Relaxed surfaces of N17Sc20Ge6Ba4Hf2Cs2 (I4/mmm)

Miller indices refer to the conventional cell with roughly a = 4.5 Å, c = 87.7 Å. A slab's termination, or an adsorbate's site, needn't be the most stable one. Unless it was free, the lattice is the bulk crystal's, which may come from another functional.

A (001) slab (4 Ba, 2 Cs, 6 Ge, 2 Hf, 17 N and 20 Sc atoms), relaxed in PBEsol:
51
Lattice="4.4776 0 0 0 4.4776 0 0 0 57.5265" pbc="T T F"
Cs 0 0 8.174
Ge 2.239 2.239 9.895
Sc 2.239 0 11.354
Sc 0 2.239 11.354
N 0 0 11.454
Sc 0 0 13.551
N 2.239 0 13.592
N 0 2.239 13.592
Sc 2.239 2.239 13.703
Sc 2.239 0 15.819
Sc 0 2.239 15.819
N 2.239 2.239 15.816
N 0 0 15.917
Hf 0 0 17.989
N 2.239 0 18.096
N 0 2.239 18.096
Sc 2.239 2.239 18.135
N 2.239 2.239 20.314
Sc 2.239 0 20.388
Sc 0 2.239 20.388
Ge 0 0 22.072
Ba 2.239 2.239 23.222
Ba 0 0 25.959
Ge 2.239 2.239 26.909
N 0 0 28.763
Sc 2.239 0 28.763
Sc 0 2.239 28.763
Ge 2.239 2.239 30.618
Ba 0 0 31.568
Ba 2.239 2.239 34.304
Ge 0 0 35.454
Sc 2.239 0 37.138
Sc 0 2.239 37.138
N 2.239 2.239 37.212
N 2.239 0 39.431
N 0 2.239 39.431
Sc 2.239 2.239 39.391
Hf 0 0 39.537
N 0 0 41.609
Sc 2.239 0 41.707
Sc 0 2.239 41.707
N 2.239 2.239 41.71
Sc 2.239 2.239 43.824
N 2.239 0 43.934
N 0 2.239 43.934
Sc 0 0 43.976
N 0 0 46.072
Sc 2.239 0 46.173
Sc 0 2.239 46.173
Ge 2.239 2.239 47.632
Cs 0 0 49.352

A (001) slab with Ba4Cs2Ge6Hf2N15Sc20 beyond the crystal's formula (16 Ba, 8 Cs, 24 Ge, 8 Hf, 66 N and 80 Sc atoms), relaxed in PBEsol:
202
Lattice="6.3323 0 0 0 6.3323 0 0 0 101.3312" pbc="T T F"
Cs 0 0 8.156
Cs 3.166 3.166 8.205
Ge 3.166 0 9.989
Ge 0 3.166 9.989
Sc 1.657 1.657 11.429
Sc 4.675 1.657 11.429
Sc 1.657 4.675 11.429
Sc 4.675 4.675 11.429
N 3.166 3.166 11.501
N 1.574 1.574 13.596
N 4.758 1.574 13.596
N 1.574 4.758 13.596
N 4.758 4.758 13.596
Sc 0 0 13.736
Sc 3.166 3.166 13.683
Sc 3.166 0 13.758
Sc 0 3.166 13.758
N 0 0 15.908
N 3.166 0 15.868
Sc 1.586 1.586 15.887
Sc 4.747 1.586 15.887
N 0 3.166 15.868
N 3.166 3.166 15.922
Sc 1.586 4.747 15.887
Sc 4.747 4.747 15.887
Hf 0 0 18.027
Hf 3.166 3.166 18.022
N 1.583 1.583 18.135
N 4.749 1.583 18.135
N 1.583 4.749 18.135
N 4.749 4.749 18.135
Sc 3.166 0 18.165
Sc 0 3.166 18.165
N 3.166 0 20.354
Sc 1.585 1.585 20.414
Sc 4.747 1.585 20.414
N 0 3.166 20.354
Sc 1.585 4.747 20.414
Sc 4.747 4.747 20.414
Ge 0 0 22.083
Ge 3.166 3.166 22.1
Ba 3.166 0 23.243
Ba 0 3.166 23.243
Ba 0 0 25.964
Ba 3.166 3.166 25.962
Ge 3.166 0 26.916
Ge 0 3.166 26.916
N 0 0 28.768
Sc 1.583 1.583 28.769
Sc 4.749 1.583 28.769
N 3.166 3.166 28.769
Sc 1.583 4.749 28.769
Sc 4.749 4.749 28.769
Ge 3.166 0 30.623
Ge 0 3.166 30.623
Ba 0 0 31.573
Ba 3.166 3.166 31.574
Ba 3.166 0 34.308
Ba 0 3.166 34.308
Ge 0 0 35.458
Ge 3.166 3.166 35.458
Sc 1.583 1.583 37.142
Sc 4.749 1.583 37.142
Sc 1.583 4.749 37.142
Sc 4.749 4.749 37.142
N 3.166 0 37.216
N 0 3.166 37.216
Sc 3.166 0 39.394
N 1.583 1.583 39.434
N 4.749 1.583 39.434
Sc 0 3.166 39.394
N 1.583 4.749 39.434
N 4.749 4.749 39.434
Hf 0 0 39.541
Hf 3.166 3.166 39.541
N 0 0 41.613
N 3.166 3.166 41.613
N 3.166 0 41.713
Sc 1.583 1.583 41.71
Sc 4.749 1.583 41.71
N 0 3.166 41.713
Sc 1.583 4.749 41.71
Sc 4.749 4.749 41.71
Sc 3.166 0 43.826
Sc 0 3.166 43.826
N 1.583 1.583 43.937
N 4.749 1.583 43.937
N 1.583 4.749 43.937
N 4.749 4.749 43.937
Sc 0 0 43.978
Sc 3.166 3.166 43.978
N 0 0 46.074
N 3.166 3.166 46.074
Sc 1.583 1.583 46.175
Sc 4.749 1.583 46.175
Sc 1.583 4.749 46.175
Sc 4.749 4.749 46.175
Ge 3.166 0 47.637
Ge 0 3.166 47.637
Cs 0 0 49.34
Cs 3.166 3.166 49.34
Cs 3.166 0 51.991
Cs 0 3.166 51.991
Ge 0 0 53.694
Ge 3.166 3.166 53.694
Sc 1.583 1.583 55.156
Sc 4.749 1.583 55.156
Sc 1.583 4.749 55.156
Sc 4.749 4.749 55.156
N 3.166 0 55.258
N 0 3.166 55.258
Sc 3.166 0 57.354
N 1.583 1.583 57.394
N 4.749 1.583 57.394
Sc 0 3.166 57.354
N 1.583 4.749 57.394
N 4.749 4.749 57.394
Sc 0 0 57.505
Sc 3.166 3.166 57.505
N 0 0 59.618
Sc 1.583 1.583 59.621
Sc 4.749 1.583 59.621
N 3.166 3.166 59.618
Sc 1.583 4.749 59.621
Sc 4.749 4.749 59.621
N 3.166 0 59.719
N 0 3.166 59.719
Hf 3.166 0 61.79
Hf 0 3.166 61.79
Sc 0 0 61.937
N 1.583 1.583 61.897
N 4.749 1.583 61.897
Sc 3.166 3.166 61.937
N 1.583 4.749 61.897
N 4.749 4.749 61.897
N 0 0 64.115
N 3.166 3.166 64.115
Sc 1.583 1.583 64.189
Sc 4.749 1.583 64.189
Sc 1.583 4.749 64.189
Sc 4.749 4.749 64.189
Ge 3.166 0 65.873
Ge 0 3.166 65.873
Ba 0 0 67.023
Ba 3.166 3.166 67.023
Ba 3.166 0 69.758
Ba 0 3.166 69.757
Ge 0 0 70.708
Ge 3.166 3.166 70.708
N 3.166 0 72.563
Sc 1.583 1.583 72.562
Sc 4.749 1.583 72.562
N 0 3.166 72.562
Sc 1.583 4.749 72.562
Sc 4.749 4.749 72.562
Ge 0 0 74.415
Ge 3.166 3.166 74.415
Ba 3.166 0 75.367
Ba 0 3.166 75.369
Ba 0 0 78.088
Ba 3.166 3.166 78.088
Ge 3.166 0 79.248
Ge 0 3.166 79.232
Sc 1.581 1.585 80.918
Sc 4.751 1.585 80.918
Sc 1.581 4.747 80.918
Sc 4.751 4.747 80.918
N 0 0 80.977
N 3.166 3.166 80.977
Sc 0 0 83.166
N 1.583 1.583 83.196
N 4.749 1.583 83.196
Sc 3.166 3.166 83.166
N 1.583 4.749 83.196
N 4.749 4.749 83.196
Hf 3.166 0 83.304
Hf 0 3.166 83.31
N 3.166 0 85.423
Sc 1.58 1.586 85.445
Sc 4.752 1.586 85.445
N 0 3.166 85.409
Sc 1.58 4.747 85.445
Sc 4.752 4.747 85.445
N 0 0 85.463
N 3.166 3.166 85.463
Sc 0 0 87.574
Sc 3.166 0 87.596
Sc 0 3.166 87.649
Sc 3.166 3.166 87.574
N 1.592 1.574 87.736
N 4.74 1.574 87.736
N 1.592 4.758 87.736
N 4.74 4.758 87.736
N 0 3.166 89.83
Sc 1.509 1.657 89.902
Sc 4.823 1.657 89.902
Sc 1.509 4.675 89.902
Sc 4.823 4.675 89.902
Ge 0 0 91.342
Ge 3.166 3.166 91.342
Cs 0 3.166 93.126
Cs 3.166 0 93.175

A (001) slab with Ba4Ge4Sc4 beyond the crystal's formula (12 Ba, 4 Cs, 16 Ge, 4 Hf, 34 N and 44 Sc atoms), relaxed in PBEsol:
114
Lattice="6.3323 0 0 0 6.3323 0 0 0 65.7904" pbc="T T F"
Ba 3.166 3.166 7.908
Ba 0 0 8.018
Ge 3.166 0 9.091
Ge 0 3.166 9.092
N 0 0 10.888
Sc 1.512 1.512 10.905
Sc 4.82 1.512 10.905
Sc 1.512 4.82 10.905
Sc 4.82 4.82 10.905
Ge 3.166 0 12.757
Ge 0 3.166 12.757
Ba 0 0 13.786
Ba 3.166 3.166 13.865
Ba 3.166 0 16.553
Ba 0 3.166 16.553
Ge 0 0 17.671
Ge 3.166 3.166 17.677
N 3.166 0 19.444
Sc 1.583 1.583 19.372
Sc 4.75 1.583 19.372
N 0 3.166 19.444
Sc 1.583 4.75 19.372
Sc 4.75 4.75 19.372
Sc 3.166 0 21.625
Sc 0 3.166 21.625
N 1.583 1.583 21.664
N 4.749 1.583 21.664
N 1.583 4.749 21.664
N 4.749 4.749 21.664
Hf 0 0 21.771
Hf 3.166 3.166 21.769
N 0 0 23.843
N 3.166 3.166 23.843
N 3.166 0 23.942
Sc 1.583 1.583 23.939
Sc 4.749 1.583 23.939
N 0 3.166 23.942
Sc 1.583 4.749 23.939
Sc 4.749 4.749 23.939
Sc 3.166 0 26.056
Sc 0 3.166 26.055
Sc 0 0 26.207
N 1.583 1.583 26.168
N 4.749 1.583 26.168
Sc 3.166 3.166 26.207
N 1.583 4.749 26.168
N 4.749 4.749 26.168
N 0 0 28.304
N 3.166 3.166 28.304
Sc 1.583 1.583 28.405
Sc 4.749 1.583 28.405
Sc 1.583 4.749 28.405
Sc 4.749 4.749 28.405
Ge 3.166 0 29.867
Ge 0 3.166 29.868
Cs 0 0 31.57
Cs 3.166 3.166 31.57
Cs 3.166 0 34.221
Cs 0 3.166 34.221
Ge 0 0 35.923
Ge 3.166 3.166 35.923
Sc 1.583 1.583 37.385
Sc 4.749 1.583 37.385
Sc 1.583 4.749 37.385
Sc 4.749 4.749 37.385
N 3.166 0 37.486
N 0 3.166 37.487
Sc 3.166 0 39.583
N 1.583 1.583 39.623
N 4.749 1.583 39.623
Sc 0 3.166 39.583
N 1.583 4.749 39.623
N 4.749 4.749 39.623
Sc 0 0 39.735
Sc 3.166 3.166 39.735
N 0 0 41.848
N 3.166 3.166 41.848
N 3.166 0 41.947
Sc 1.583 1.583 41.851
Sc 4.749 1.583 41.851
N 0 3.166 41.947
Sc 1.583 4.749 41.851
Sc 4.749 4.749 41.851
Hf 3.166 0 44.021
Hf 0 3.166 44.02
N 1.583 1.583 44.126
N 4.749 1.583 44.126
N 1.583 4.749 44.126
N 4.749 4.749 44.126
Sc 0 0 44.165
Sc 3.166 3.166 44.165
N 0 0 46.347
N 3.166 3.166 46.347
Sc 1.583 1.583 46.418
Sc 4.75 1.583 46.418
Sc 1.583 4.749 46.418
Sc 4.75 4.749 46.418
Ge 3.166 0 48.114
Ge 0 3.166 48.119
Ba 0 0 49.237
Ba 3.166 3.166 49.237
Ba 3.166 0 51.925
Ba 0 3.166 52.004
Ge 0 0 53.034
Ge 3.166 3.166 53.034
Sc 1.512 1.654 54.885
Sc 4.82 1.654 54.885
N 0 3.166 54.902
Sc 1.512 4.678 54.885
Sc 4.82 4.678 54.885
Ge 0 0 56.699
Ge 3.166 3.166 56.699
Ba 0 3.166 57.772
Ba 3.166 0 57.883
